Relaxed crystal structures

GeSi3 (P-4m2), relaxed in HSE06:
{"group": "P-4m2", "cell": {"a": 3.885, "c": 5.492}, "sites": [["Ge", "1a", 0, 0, 0], ["Si", "1c", 0.5, 0.5, 0.5], ["Si", "2g", 0, 0.5, 0.2553]]}

GeSiTe3 (R-3), relaxed in HSE06:
{"group": "R-3", "cell": {"a": 7.073, "c": 26.048}, "sites": [["Ge", "6c", 0, 0, 0.3773], ["Si", "6c", 0, 0, 0.2855], ["Te", "18f", 0.3404, 0.0057, 0.0846]]}
